Relaxed structures from a DFT study of the asymmetric 46.8° grain boundary (1 -12 8)/(14 -3 2) (Σ19) in L12 Al3Sc

They can include metastable forms and reference structures, such as a clean host or a free molecule. Learned potentials proposed many of the starting structures, and made any amorphous part.

A form of the boundary (324 Al and 108 Sc atoms), relaxed in r2SCAN:
432
Lattice="14.7345 0 -0.0029 -5.6671 16.3857 0.0194 2.4587 -0.6638 31.263" pbc="T T T"
Al 7.367 0 0
Al -2.838 10.229 0.135
Al -0.002 2.044 0.16
Al 7.37 4.081 0.296
Sc 4.525 12.259 0.284
Al 0.018 6.13 0.426
Al -2.836 14.305 0.399
Al 7.358 8.139 0.592
Sc 4.525 16.346 0.587
Al 2.85 2.006 0.701
Al 0.003 10.201 0.701
Al 7.356 12.22 0.827
Sc 10.203 4.032 0.858
Al 2.857 6.091 1.012
Al 0.003 14.266 0.982
Sc 10.195 8.116 1.141
Al 7.363 16.307 1.134
Al 5.679 1.963 1.272
Al 2.83 10.155 1.263
Al 13.037 4.001 1.425
Sc 10.186 12.178 1.38
Al 5.672 6.041 1.604
Al 2.827 14.226 1.571
Al -1.7 8.081 1.68
Sc -4.528 16.259 1.669
Al 8.504 1.917 1.866
Al 5.654 10.084 1.861
Sc 1.146 3.982 1.974
Al -1.712 12.154 1.974
Al 8.499 5.991 2.145
Al 5.641 14.202 2.129
Al -1.691 16.225 2.221
Sc 1.143 8.052 2.256
Al 11.337 1.879 2.42
Al 8.486 10.055 2.423
Al 3.988 3.942 2.566
Sc 1.124 12.105 2.58
Al 11.334 5.948 2.688
Al 8.489 14.145 2.666
Sc 1.132 16.191 2.829
Al 3.982 7.991 2.931
Al 14.172 1.858 2.956
Al 11.312 10.052 2.969
Al 3.95 12.074 3.123
Sc 6.807 3.866 3.177
Al -0.565 5.918 3.228
Al -3.428 14.086 3.2
Al 2.282 1.819 3.485
Sc 6.809 7.943 3.496
Al 3.963 16.149 3.465
Al -0.591 10.016 3.56
Sc 6.777 12.024 3.588
Al 9.655 3.815 3.663
Al -0.58 14.079 3.808
Al 2.31 5.898 3.862
Al 9.632 7.935 3.984
Sc 6.803 16.142 3.978
Al 5.114 1.74 4.09
Al 2.265 9.949 4.148
Sc 12.465 3.777 4.293
Al 9.586 11.96 4.251
Al 2.251 14.076 4.442
Al -5.11 16.126 4.429
Sc -2.286 7.89 4.463
Al 5.15 5.864 4.568
Al 7.947 1.676 4.748
Al 0.575 3.762 4.798
Al 5.144 9.922 4.84
Sc -2.335 11.983 4.829
Al 5.093 14.009 4.943
Al 7.984 5.787 4.999
Al 0.56 7.825 5.006
Sc -2.311 16 4.988
Al 10.796 1.634 5.301
Al 7.955 9.919 5.3
Sc 3.422 3.706 5.381
Al 0.464 11.952 5.414
Al 7.881 13.958 5.413
Al 10.803 5.764 5.471
Al 0.548 15.999 5.743
Al 10.626 9.924 5.835
Al 13.545 1.678 5.892
Sc 3.406 7.882 5.891
Sc 3.346 11.902 5.917
Al -4.093 13.89 5.948
Al 6.316 3.583 6.04
Al -1.14 5.703 6.014
Al 1.704 1.616 6.274
Al 6.339 11.882 6.335
Sc 9.243 3.609 6.417
Al -1.373 9.817 6.428
Sc 3.441 15.965 6.462
Al 1.811 5.627 6.619
Al 6.279 7.901 6.634
Al -1.146 13.938 6.62
Al 4.421 1.454 6.805
Sc 9.149 7.677 6.819
Al 1.372 9.798 6.793
Al 6.294 15.847 6.941
Sc 9.116 15.858 7.138
Al 12.02 7.531 7.289
Al 1.567 13.905 7.305
Al 4.668 5.667 7.386
Al 11.856 4.093 7.499
Sc 0.006 3.645 7.632
Al 0.143 7.315 7.553
Al 7.52 5.333 7.73
Al 4.812 13.517 7.758
Al -2.801 15.697 7.782
Sc 8.61 12.833 7.924
Al -3.15 12.389 7.969
Sc -0.319 11.777 8.248
Al 10.584 1.745 8.349
Al 2.672 3.597 8.312
Al 7.838 2.273 8.421
Al 8.004 10.081 8.467
Sc 5.123 10.601 8.505
Al 5.281 3.217 8.55
Al 2.461 11.477 8.651
Al 13.406 1.387 8.768
Sc 10.928 9.684 8.778
Al 1.491 1.148 8.991
Al -1.006 9.124 9.105
Al 4.757 0.49 9.208
Al 4.591 7.878 9.168
Al 1.836 16.078 9.15
Sc 1.863 8.594 9.269
Al 7.405 15.105 9.437
Al 4.546 15.609 9.365
Al 10.292 6.968 9.506
Sc 7.426 7.452 9.472
Sc 13.175 6.271 9.606
Al 10.233 14.548 9.581
Al 1.284 5.748 9.715
Al -1.565 14.045 9.659
Sc 9.685 4.141 9.957
Al 1.264 13.491 10.02
Al 12.57 3.53 10.221
Sc 4.108 5.241 10.168
Al 6.845 12.337 10.175
Al 4.067 12.917 10.243
Al 6.897 4.724 10.289
Al 9.731 11.79 10.298
Al -2.156 11.291 10.48
Sc 0.68 3.106 10.642
Al 3.522 2.509 10.741
Al 0.678 10.733 10.732
Al 9.137 1.392 10.887
Sc 6.362 1.967 10.897
Al 6.34 9.616 10.915
Al 3.543 10.153 10.868
Sc 11.914 0.843 11.116
Al 9.191 9.06 11.065
Al 14.753 0.307 11.196
Al 11.995 8.489 11.21
Sc 2.893 -0.211 11.31
Al 0.097 7.911 11.408
Al 0.097 15.606 11.511
Al 2.94 7.393 11.556
Al 5.77 6.878 11.705
Sc 2.905 15.064 11.749
Al 11.417 5.742 11.839
Al 8.643 6.308 11.782
Al 5.753 14.495 11.796
Sc 8.581 13.937 11.898
Al -3.315 13.426 12.01
Al -0.495 5.215 12.071
Sc -0.494 12.884 12.209
Al 2.348 4.679 12.293
Al 2.363 12.304 12.416
Al 8.077 3.565 12.499
Al 5.202 4.095 12.465
Sc 5.223 11.754 12.548
Al 10.836 3.032 12.564
Al 8.038 11.21 12.614
Sc 10.869 10.684 12.75
Al 13.654 2.46 12.777
Al -1.045 10.109 12.927
Al 1.789 1.908 12.976
Al 4.619 1.349 13.117
Sc 1.793 9.549 13.093
Al 7.467 0.826 13.245
Sc 7.474 8.475 13.345
Al 4.633 9.012 13.253
Al 10.281 0.287 13.362
Al 13.12 -0.283 13.473
Al 10.304 7.927 13.465
Sc 13.119 7.356 13.643
Al 10.285 15.569 13.616
Al 1.215 6.808 13.824
Al -1.627 15.017 13.775
Sc 4.062 6.266 13.953
Al 1.207 14.457 13.959
Al 6.913 5.722 14.067
Al 4.062 13.909 14.094
Sc 9.754 5.183 14.191
Al 6.905 13.365 14.205
Al 12.556 4.624 14.334
Al 9.736 12.823 14.322
Sc 0.634 4.06 14.503
Al -2.178 12.275 14.482
Al 3.482 3.516 14.676
Al 0.648 11.715 14.655
Sc 6.333 2.976 14.796
Al 3.483 11.164 14.802
Al 9.174 2.441 14.912
Al 6.338 10.624 14.92
Sc 11.997 1.888 15.046
Al 9.172 10.089 15.039
Al 14.824 1.329 15.22
Al 11.995 9.53 15.19
Sc 2.915 0.775 15.375
Al 0.084 8.972 15.364
Al 5.753 0.23 15.5
Al 2.918 8.421 15.513
Sc 8.594 -0.314 15.632
Al 5.76 7.878 15.632
Al 8.602 7.336 15.752
Al 5.767 15.527 15.765
Al 11.436 6.785 15.901
Sc 8.605 14.982 15.889
Al -3.304 14.427 16.044
Al -0.475 6.226 16.074
Al 2.348 5.667 16.225
Sc -0.477 13.869 16.219
Al 5.182 5.133 16.345
Al 2.346 13.315 16.352
Al 8.037 4.593 16.462
Sc 5.187 12.781 16.468
Al 10.871 4.042 16.61
Al 8.038 12.241 16.588
Al 13.698 3.482 16.782
Sc 10.886 11.697 16.761
Al 1.784 2.934 16.942
Al -1.036 11.133 16.931
Al 4.615 2.391 17.059
Sc 1.766 10.574 17.073
Al 7.457 1.848 17.17
Al 4.607 10.034 17.197
Al 10.313 1.299 17.305
Sc 7.458 9.491 17.311
Al 10.305 8.949 17.44
Al 13.147 0.74 17.489
Al 1.235 0.188 17.648
Sc -1.599 8.401 17.621
Al 4.067 -0.346 17.772
Al 1.216 7.83 17.799
Sc 4.046 7.282 17.919
Al 1.238 15.47 17.903
Al 6.887 6.744 18.011
Al 4.053 14.931 18.019
Al 6.901 14.407 18.148
Sc 9.727 6.208 18.171
Al 12.565 5.648 18.337
Al 9.731 13.848 18.288
Sc 0.651 5.073 18.514
Al -2.134 13.297 18.487
Sc 6.297 4.002 18.716
Al 3.482 4.547 18.65
Al 0.684 12.725 18.701
Al 9.157 3.453 18.848
Al 6.318 11.662 18.799
Al 3.443 12.191 18.765
Al 9.172 11.078 18.971
Sc 12.014 2.872 19.056
Al 12.015 10.542 19.193
Al 14.835 2.33 19.254
Sc 2.939 1.82 19.367
Al 0.103 10.015 19.425
Sc 8.615 0.693 19.515
Al 5.767 1.262 19.468
Al 2.877 9.449 19.482
Al 5.75 8.879 19.559
Al 8.58 8.364 19.708
Al 11.423 0.15 19.753
Sc 14.294 -0.418 19.935
Al 11.423 7.845 19.856
Al -0.475 7.267 20.055
Sc -0.394 14.914 20.148
Al -3.233 15.449 20.068
Al 2.329 6.697 20.199
Al 5.18 6.14 20.35
Al 7.977 5.604 20.397
Sc 5.158 13.79 20.367
Al 2.383 14.365 20.378
Al 10.842 5.024 20.532
Al 7.998 13.248 20.523
Sc 10.84 12.651 20.622
Al 13.676 4.466 20.784
Al 7.453 2.84 21.021
Al 1.789 3.967 20.966
Al 4.623 11.032 20.975
Al -1.05 12.227 21.043
Al 4.675 3.42 21.089
Sc 7.412 10.516 21.096
Al 10.256 2.266 21.245
Sc 1.835 11.615 21.307
Al 10.236 10.009 21.55
Al 13.085 1.712 21.605
Al 1.287 1.209 21.684
Sc -1.655 9.485 21.659
Al 4.115 0.651 21.827
Sc 4.094 8.304 21.792
Al 1.228 8.789 21.758
Al 6.974 0.147 21.899
Sc 9.657 7.163 21.996
Al 9.684 -0.322 22.114
Al 6.929 7.879 22.096
Al 6.763 15.267 22.057
Al 12.526 6.633 22.159
Al 10.029 14.609 22.274
Sc 0.592 6.073 22.487
Al -1.886 14.37 22.496
Al 9.059 4.279 22.613
Al 6.239 12.539 22.714
Sc 6.397 5.155 22.759
Al 3.516 5.676 22.797
Al 3.682 13.484 22.843
Al 0.936 14.012 22.915
Sc 11.839 3.98 23.016
Al 8.848 12.16 22.953
Sc 2.91 2.924 23.34
Al 14.67 3.368 23.295
Al 14.321 0.059 23.482
Al 6.708 2.239 23.506
Al 4 10.424 23.534
Sc 11.514 12.112 23.632
Al 11.377 8.442 23.711
Al -0.336 11.664 23.765
Al 6.852 10.09 23.878
Al 9.953 1.851 23.959
Al -0.5 8.226 23.976
Sc 2.404 -0.101 24.126
Al 5.226 -0.09 24.323
Sc 2.371 8.08 24.445
Al 10.148 5.959 24.472
Al 7.099 14.302 24.459
Al 12.666 1.819 24.644
Al 5.241 7.855 24.63
Al 9.709 10.13 24.645
Sc 8.079 -0.209 24.802
Al 12.893 5.94 24.837
Sc 2.277 12.148 24.847
Al 5.181 3.875 24.929
Al 9.816 14.141 24.99
Al 5.204 12.174 25.224
Al 15.613 1.866 25.317
Sc 8.174 3.855 25.347
Al 12.66 10.054 25.25
Al 0.894 5.833 25.43
Sc 8.114 7.875 25.373
Al -2.025 14.078 25.372
Al 10.972 -0.242 25.521
Al 11.056 3.804 25.85
Al 0.717 9.993 25.793
Al 3.639 1.799 25.851
Sc 8.098 12.051 25.883
Al 3.565 5.838 25.964
Al 0.724 14.123 25.964
Sc 13.831 -0.244 26.276
Al 6.427 1.748 26.321
Al 10.96 7.932 26.259
Al 3.536 9.97 26.265
Sc 13.855 3.774 26.435
Al 6.376 5.835 26.425
Al 10.945 11.995 26.466
Al 3.573 14.081 26.516
Al 6.37 9.893 26.697
Al 16.63 -0.37 26.835
Al 9.269 1.681 26.822
Sc 13.806 7.867 26.801
Al 1.934 3.797 27.014
Sc -0.945 11.98 26.971
Al 9.255 5.808 27.117
Al 6.406 14.017 27.174
Sc 4.717 -0.385 27.286
Al 1.888 7.822 27.28
Al 9.21 9.858 27.402
Al 12.1 1.677 27.456
Al 1.865 11.941 27.601
Sc 4.743 3.733 27.676
Al 12.111 5.741 27.704
Al 7.557 -0.393 27.799
Sc 4.711 7.813 27.769
Al 9.238 13.938 27.779
Al 12.085 9.839 28.036
Al 14.948 1.67 28.064
Al 7.57 3.682 28.141
Sc 4.713 11.891 28.087
Al 0.208 5.704 28.295
Al 7.538 7.766 28.334
Al -2.652 13.899 28.308
Sc 10.388 -0.435 28.435
Al 3.031 1.612 28.598
Al 0.186 9.809 28.576
Sc 10.396 3.652 28.684
Al 7.532 11.815 28.698
Al 3.034 5.702 28.842
Al 0.183 13.877 28.845
Al 13.211 -0.468 29.043
Sc 10.377 7.704 29.008
Al 5.879 1.554 29.136
Al 3.021 9.766 29.119
Al 13.232 3.603 29.291
Sc 10.374 11.775 29.29
Al 5.866 5.673 29.403
Al 3.016 13.84 29.398
Sc 16.048 -0.502 29.596
Al 13.22 7.676 29.584
Al 8.693 1.53 29.693
Al 5.848 9.716 29.66
Al -1.517 11.756 29.84
Sc 1.334 3.579 29.884
Al 8.69 5.602 30.002
Al 5.841 13.793 29.993
Al 4.157 -0.551 30.13
Sc 1.325 7.641 30.123
Al 11.517 1.491 30.282
Al 8.663 9.665 30.252
Al 4.164 3.537 30.438
Sc 1.317 11.725 30.407
Al 11.517 5.556 30.563
Al 8.67 13.751 30.563
Sc 6.995 -0.589 30.677
Al 4.162 7.617 30.672
Al 11.502 9.627 30.838
Al 14.356 1.452 30.866
Sc 6.995 3.498 30.98
Al 4.15 11.676 30.969
Al 14.358 5.528 31.129
Al 11.522 13.712 31.104
Sc 6.992 7.529 31.263

A form of the boundary (324 Al and 108 Sc atoms), relaxed in r2SCAN:
432
Lattice="14.7345 0 0.0043 -5.6671 16.3857 -0.0026 2.4309 -0.8906 31.2034" pbc="T T T"
Al 7.367 0 0
Sc 4.534 8.193 0
Al -2.84 10.235 0.13
Al 0.001 2.049 0.173
Al 7.367 4.083 0.315
Sc 4.523 12.255 0.254
Al 0.016 6.125 0.435
Al -2.835 14.31 0.4
Al 7.352 8.144 0.59
Sc 4.529 16.333 0.562
Al 2.85 2.019 0.736
Al 0.009 10.197 0.692
Al 7.351 12.218 0.804
Sc 10.202 4.029 0.855
Al 0.007 14.267 0.977
Al 2.868 6.087 1.051
Sc 10.192 8.117 1.138
Al 7.364 16.301 1.124
Al 5.673 1.976 1.303
Al 2.835 10.149 1.253
Al 13.038 3.996 1.428
Sc 10.185 12.184 1.382
Al 2.83 14.219 1.549
Al 5.674 6.042 1.628
Al -1.703 8.077 1.668
Sc -4.525 16.267 1.671
Al 5.649 10.09 1.85
Al 8.505 1.909 1.861
Sc 1.149 3.994 2.005
Al -1.707 12.159 1.958
Al 5.641 14.191 2.105
Al 8.492 5.988 2.152
Al -1.691 16.242 2.239
Sc 1.143 8.041 2.255
Al 11.349 1.86 2.408
Al 8.48 10.061 2.412
Al 3.987 3.952 2.646
Sc 1.131 12.1 2.561
Al 8.491 14.149 2.648
Al 11.329 5.938 2.676
Sc 1.131 16.186 2.821
Al 3.983 7.989 2.925
Al 11.306 10.06 2.945
Al 14.187 1.861 2.98
Al 3.951 12.071 3.093
Sc 6.817 3.865 3.213
Al -0.593 5.922 3.222
Al -3.411 14.096 3.186
Al 3.97 16.123 3.435
Al 2.298 1.846 3.533
Sc 6.813 7.953 3.516
Al -0.598 10.007 3.526
Al 9.661 3.805 3.633
Sc 6.781 12.035 3.588
Al -0.566 14.071 3.798
Al 2.296 5.903 3.937
Al 9.616 7.943 3.962
Sc 6.827 16.108 3.965
Al 5.114 1.762 4.142
Al 2.252 9.93 4.124
Al 9.596 11.989 4.222
Sc 12.45 3.761 4.295
Sc -2.342 7.9 4.426
Al 2.254 14.06 4.416
Al -5.098 16.131 4.426
Al 5.158 5.884 4.603
Al 7.957 1.636 4.713
Al 0.573 3.773 4.83
Al 5.119 9.93 4.787
Sc -2.327 11.981 4.806
Al 5.08 14 4.929
Al 7.99 5.765 5.043
Al 0.471 7.847 4.997
Sc -2.301 15.987 4.992
Al 10.833 1.556 5.243
Al 7.937 9.96 5.273
Al 0.472 11.918 5.386
Al 7.883 13.945 5.42
Al 10.764 5.758 5.46
Sc 3.451 3.814 5.604
Al 0.559 15.965 5.733
Al 10.674 9.927 5.812
Al 13.556 1.667 5.894
Sc 3.386 7.866 5.874
Sc 3.324 11.861 5.876
Al -4.014 13.915 5.929
Al -1.216 5.719 5.989
Al 6.428 3.545 6.121
Al 1.687 1.624 6.297
Sc 9.324 3.473 6.35
Al 6.258 11.885 6.334
Al -1.345 9.783 6.351
Sc 3.43 15.953 6.447
Al 6.277 8.091 6.632
Al -1.111 13.9 6.614
Al 4.399 1.387 6.808
Sc 9.13 7.783 6.763
Al 1.346 9.716 6.786
Al 6.282 15.829 6.939
Sc 9.104 15.799 7.099
Al 11.986 7.489 7.245
Sc 8.997 12.066 7.223
Al 1.586 13.848 7.286
Al 0.419 6.947 7.473
Al 11.769 4.233 7.606
Al 5.385 5.689 7.555
Sc -0.006 3.713 7.655
Al 4.629 13.469 7.729
Al 8.071 5.253 7.827
Al 2.772 5.889 7.771
Al -2.808 15.633 7.783
Al -3.022 12.227 7.872
Sc -0.282 11.686 8.213
Al 10.642 1.692 8.346
Al 7.872 2.228 8.408
Al 2.611 3.336 8.43
Sc 5.088 10.508 8.473
Al 5.254 3.065 8.559
Al 7.936 9.896 8.584
Al 2.46 11.375 8.621
Al 13.427 1.313 8.761
Sc 10.932 9.569 8.758
Al -0.934 8.944 8.947
Al 1.418 0.991 8.998
Al 4.552 7.77 9.122
Al 1.842 16 9.132
Al 4.772 0.37 9.197
Sc 1.874 8.423 9.247
Al 4.565 15.533 9.34
Al 10.259 6.785 9.361
Sc 7.33 7.289 9.428
Al 10.173 14.318 9.412
Al 7.421 15.004 9.359
Sc 13.191 6.162 9.541
Al -1.565 13.921 9.612
Al 1.24 5.593 9.899
Sc 9.699 3.99 10.024
Al 6.897 12.224 10.032
Al 1.274 13.387 9.99
Al 12.57 3.434 10.219
Al 6.876 4.579 10.2
Sc 4.081 5.106 10.163
Al 9.689 11.668 10.181
Al 4.088 12.799 10.216
Al -2.129 11.141 10.423
Sc 0.644 2.939 10.669
Al 0.674 10.589 10.69
Al 3.521 2.368 10.775
Al 3.528 10.034 10.835
Al 9.136 1.27 10.876
Sc 6.367 1.843 10.886
Al 6.314 9.487 10.884
Al 9.166 8.898 11.003
Sc 11.911 0.743 11.099
Al 12.006 8.349 11.143
Al 14.731 0.17 11.18
Sc -2.793 16.027 11.284
Al 0.09 7.788 11.379
Al 0.096 15.482 11.483
Al 2.938 7.269 11.581
Al 8.622 6.18 11.741
Al 5.757 6.73 11.704
Al 5.761 14.374 11.742
Sc 2.918 14.941 11.718
Al 11.413 5.629 11.805
Sc 8.575 13.811 11.836
Al -3.334 13.278 11.92
Al -0.529 5.076 12.076
Sc -0.503 12.756 12.158
Al 2.34 4.536 12.306
Al 5.194 3.963 12.448
Al 2.357 12.179 12.374
Al 8.062 3.443 12.485
Al 8.035 11.078 12.523
Sc 5.218 11.625 12.504
Al 10.837 2.908 12.57
Sc 10.864 10.538 12.671
Al 13.648 2.325 12.786
Al -1.052 9.978 12.889
Al 1.781 1.766 12.974
Al 4.617 1.209 13.104
Sc 1.785 9.427 13.07
Al 7.466 0.698 13.222
Al 4.624 8.883 13.235
Al 10.28 0.16 13.34
Sc 7.465 8.347 13.308
Al 10.297 7.793 13.416
Al 7.443 15.968 13.46
Sc 13.107 7.228 13.61
Al 10.278 15.427 13.57
Al -1.639 14.882 13.732
Al 1.205 6.679 13.81
Al 1.202 14.326 13.921
Al 6.907 5.592 14.049
Sc 4.056 6.131 13.954
Al 6.903 13.235 14.146
Al 4.059 13.781 14.056
Sc 9.747 5.058 14.158
Al 12.548 4.495 14.328
Al 9.731 12.686 14.252
Al -2.187 12.142 14.422
Sc 0.63 3.928 14.507
Al 0.643 11.583 14.614
Al 3.476 3.38 14.671
Sc 6.324 2.843 14.782
Al 3.475 11.036 14.766
Al 9.168 2.313 14.89
Al 6.332 10.494 14.871
Sc 11.992 1.755 15.034
Al 9.17 9.955 14.98
Al 11.991 9.399 15.144
Al 14.818 1.2 15.211
Al 0.075 8.841 15.33
Sc 2.907 0.641 15.355
Al 5.747 0.097 15.474
Al 2.91 8.292 15.492
Sc 8.587 -0.446 15.601
Al 5.754 7.747 15.601
Al 8.588 7.203 15.713
Al 5.752 15.398 15.731
Al 11.423 6.654 15.875
Sc 8.592 14.854 15.85
Al -3.319 14.295 15.994
Al -0.492 6.097 16.061
Al 2.328 5.54 16.225
Sc -0.494 13.74 16.172
Al 5.166 5.001 16.334
Al 2.33 13.182 16.315
Al 8.024 4.459 16.439
Sc 5.174 12.652 16.423
Al 8.023 12.115 16.534
Al 10.856 3.913 16.592
Sc 10.868 11.567 16.698
Al 13.685 3.353 16.783
Al -1.049 11 16.877
Al 1.767 2.809 16.953
Sc 1.752 10.438 17.047
Al 7.439 1.714 17.149
Al 4.595 2.26 17.059
Al 4.592 9.903 17.156
Al 10.296 1.169 17.284
Sc 7.443 9.365 17.251
Al 10.294 8.817 17.395
Al 13.137 0.613 17.473
Al 1.22 0.068 17.635
Sc -1.609 8.267 17.595
Al 4.055 -0.473 17.745
Al 1.201 7.702 17.789
Sc 4.033 7.148 17.897
Al 1.218 15.335 17.865
Al 6.875 6.613 17.971
Al 4.032 14.797 17.983
Sc 9.713 6.068 18.135
Al 6.881 14.286 18.101
Al 9.717 13.729 18.231
Al 12.55 5.517 18.316
Al -2.149 13.17 18.419
Sc 0.634 4.957 18.534
Al 0.662 12.587 18.635
Sc 6.281 3.87 18.701
Al 3.464 4.417 18.682
Al 3.436 12.052 18.72
Al 9.141 3.316 18.831
Al 6.305 11.532 18.757
Al 9.158 10.959 18.899
Sc 12.001 2.739 19.047
Al 12.028 10.419 19.129
Al 14.832 2.217 19.285
Sc 2.923 1.684 19.369
Al 0.085 9.866 19.4
Sc 8.58 0.554 19.488
Al 5.737 1.121 19.463
Al 5.741 8.765 19.501
Al 2.876 9.316 19.464
Al 8.56 8.227 19.624
Al 11.402 0.013 19.722
Al 11.409 7.707 19.826
Sc 14.292 -0.532 19.921
Al -3.233 15.325 20.025
Al -0.508 7.146 20.062
Sc -0.413 14.752 20.106
Al 2.332 6.597 20.202
Al 5.184 6.008 20.321
Sc 5.131 13.652 20.319
Al 2.362 14.226 20.329
Al 7.97 5.461 20.37
Al 7.977 13.127 20.43
Al 10.824 4.906 20.515
Sc 10.854 12.556 20.537
Al 13.628 4.354 20.782
Al 7.41 2.696 20.989
Al 1.809 3.827 21.024
Sc 7.417 10.389 21.042
Al 4.622 10.916 21.005
Al -1.072 12.061 20.986
Al 10.224 2.108 21.215
Al 4.602 3.271 21.173
Sc 1.8 11.505 21.181
Al 10.258 9.902 21.307
Al 13.063 1.574 21.593
Sc -1.693 9.333 21.665
Al 4.078 0.491 21.846
Al 1.325 1.177 21.793
Sc 4.168 8.206 21.777
Al 1.24 8.71 21.844
Al 6.933 -0.038 21.865
Sc 9.624 7.072 21.958
Al 6.726 15.125 22.008
Al 9.656 -0.505 22.073
Al 6.946 7.725 22.083
Al 10.081 14.504 22.207
Al 12.433 6.551 22.258
Sc 0.566 5.927 22.447
Al -1.929 14.182 22.444
Al 9.038 4.12 22.585
Al 3.563 5.599 22.621
Al 6.244 12.43 22.646
Sc 6.411 4.987 22.732
Al 8.887 12.159 22.775
Al 3.626 13.267 22.797
Al 0.856 13.803 22.859
Sc 11.78 3.81 22.992
Al 14.52 3.269 23.333
Al 14.306 -0.138 23.422
Al 8.727 9.606 23.434
Al 3.427 10.242 23.378
Al 6.869 2.026 23.476
Al 6.113 9.807 23.65
Al -0.271 11.262 23.6
Sc 11.504 11.782 23.55
Al 11.079 8.548 23.732
Al 9.912 1.648 23.919
Sc 2.501 3.429 23.982
Al -0.488 8.006 23.96
Sc 2.394 -0.304 24.107
Al 5.216 -0.334 24.266
Al 10.152 5.779 24.419
Sc 2.369 7.712 24.442
Al 7.1 14.108 24.397
Al 12.61 1.595 24.591
Al 5.221 7.404 24.573
Sc 8.068 -0.458 24.758
Al 5.24 3.611 24.871
Al 12.843 5.712 24.854
Sc 2.174 12.022 24.855
Al 9.811 13.871 24.908
Al 5.07 11.95 25.084
Al 12.715 9.776 25.216
Al 15.513 1.58 25.276
Sc 8.174 3.634 25.33
Sc 8.112 7.629 25.331
Al -2.058 13.828 25.311
Al 0.824 5.568 25.393
Al 10.939 -0.47 25.472
Sc 8.047 11.681 25.601
Al 0.734 9.737 25.745
Al 3.616 1.551 25.785
Al 11.027 3.577 25.819
Al 3.562 5.535 25.932
Al 0.666 13.939 25.963
Sc 13.799 -0.492 26.213
Al 11.027 7.648 26.208
Al 3.509 9.73 26.162
Al 6.418 1.495 26.277
Sc 13.825 3.514 26.399
Al 6.379 5.565 26.418
Al 10.926 11.722 26.375
Al 3.541 13.86 26.492
Al 6.34 9.611 26.602
Al 16.596 -0.635 26.779
Al 9.245 1.435 26.789
Sc 13.84 7.595 26.779
Sc -0.952 11.734 26.91
Al 1.903 3.506 26.983
Al 9.246 5.565 27.081
Al 6.384 13.733 27.063
Sc 4.672 -0.613 27.24
Al 1.882 7.552 27.243
Al 9.202 9.592 27.268
Al 12.065 1.425 27.407
Sc 4.717 3.461 27.617
Al 1.838 11.69 27.572
Al 12.097 5.488 27.679
Sc 4.685 7.543 27.689
Al 9.201 13.649 27.672
Al 7.529 -0.628 27.77
Al 14.909 1.399 28.019
Al 12.091 9.573 27.983
Sc 4.681 11.63 27.992
Al 7.547 3.424 28.113
Al -2.688 13.634 28.225
Al 0.192 5.435 28.261
Al 7.515 7.506 28.28
Sc 10.367 -0.691 28.384
Al 0.169 9.557 28.529
Al 3.008 1.346 28.557
Sc 10.367 3.395 28.645
Al 7.512 11.543 28.559
Al 3.018 5.434 28.793
Al 0.149 13.635 28.797
Al 13.189 -0.747 28.966
Sc 10.356 7.454 28.95
Al 5.857 1.304 29.1
Al 3.006 9.507 29.053
Al 13.205 3.336 29.247
Sc 10.35 11.501 29.2
Al 2.993 13.586 29.344
Al 5.85 5.405 29.355
Sc 16.024 -0.772 29.534
Al 13.202 7.418 29.537
Al 5.824 9.453 29.577
Al 8.669 1.276 29.656
Sc 1.313 3.312 29.823
Al -1.539 11.499 29.777
Al 5.826 13.519 29.902
Al 8.664 5.346 29.952
Al 4.134 -0.806 30.081
Sc 1.306 7.378 30.067
Al 11.491 1.228 30.228
Al 8.631 9.408 30.154
Sc 1.296 11.466 30.35
Al 4.147 3.277 30.401
Al 11.49 5.298 30.513
Al 8.648 13.476 30.469
Sc 6.969 -0.838 30.643
Al 4.146 7.351 30.615
Al 14.334 1.185 30.805
Al 11.482 9.37 30.77
Al 4.131 11.413 30.89
Sc 6.975 3.24 30.951
Al 11.497 13.446 31.032
Al 14.338 5.26 31.075
